Relaxed point defects in CaCu3S3 (R-3)

Each is one defect in a periodic cell, named by the atoms that it adds and removes. Nearby atoms may have rearranged, and its site needn't be the most stable one. Unless it was free, the lattice is the bulk crystal's, which may come from another functional.

One Cu vacancy (Ca8Cu23S24), relaxed in r2SCAN:
55
Lattice="-6.6044 -3.813 6.624 0 7.6261 6.624 -6.6044 3.813 -6.624" pbc="T T T"
Ca -6.625 3.839 -3.263
S -5.464 5.691 -1.562
S -5.514 1.901 -1.531
S -8.827 3.765 -1.548
Cu -7.735 1.903 -0.885
Cu -4.386 3.809 -0.874
Cu -8.747 3.891 0.767
Cu -5.587 5.702 0.771
Cu -8.774 7.568 0.763
Cu -8.806 0.003 0.887
Cu -2.193 -0.013 0.884
Cu -12.11 1.924 0.886
Cu -5.506 1.919 0.888
Cu -2.203 3.816 0.882
Cu -5.5 9.538 0.882
S -7.717 1.919 1.54
S -1.103 1.907 1.549
S -10.972 3.809 1.529
S -4.402 3.823 1.54
S -4.431 7.6 1.523
S -7.707 9.521 1.535
S -11.017 0.003 1.554
S -4.396 0.023 1.557
S -7.71 5.735 1.561
Ca -6.595 0.011 3.311
Ca -9.901 1.908 3.323
Ca -9.883 5.716 3.292
Ca -3.319 5.725 3.316
Ca -6.625 7.615 3.301
Ca -3.258 1.915 3.375
S -5.519 -1.912 5.087
S -8.782 -0.001 5.09
S -5.504 1.899 5.094
S -8.808 3.822 5.093
S -2.239 3.849 5.063
S -12.097 5.722 5.08
S -5.513 5.738 5.099
S -8.813 7.605 5.098
S -2.2 7.626 5.089
Cu -4.384 -0.023 5.736
Cu -11.033 3.787 5.728
Cu -4.411 3.824 5.75
Cu -1.101 5.694 5.74
Cu -7.712 -1.914 5.764
Cu -7.703 1.919 5.759
Cu -7.704 5.712 5.777
Cu -11.011 7.629 5.761
Cu -4.4 7.636 5.763
Cu -5.503 1.896 7.51
Cu -8.832 3.824 7.506
Cu -5.487 5.724 7.518
S -7.704 1.918 8.173
S -4.391 3.813 8.162
S -7.7 5.718 8.184
Ca -6.6 3.806 9.941
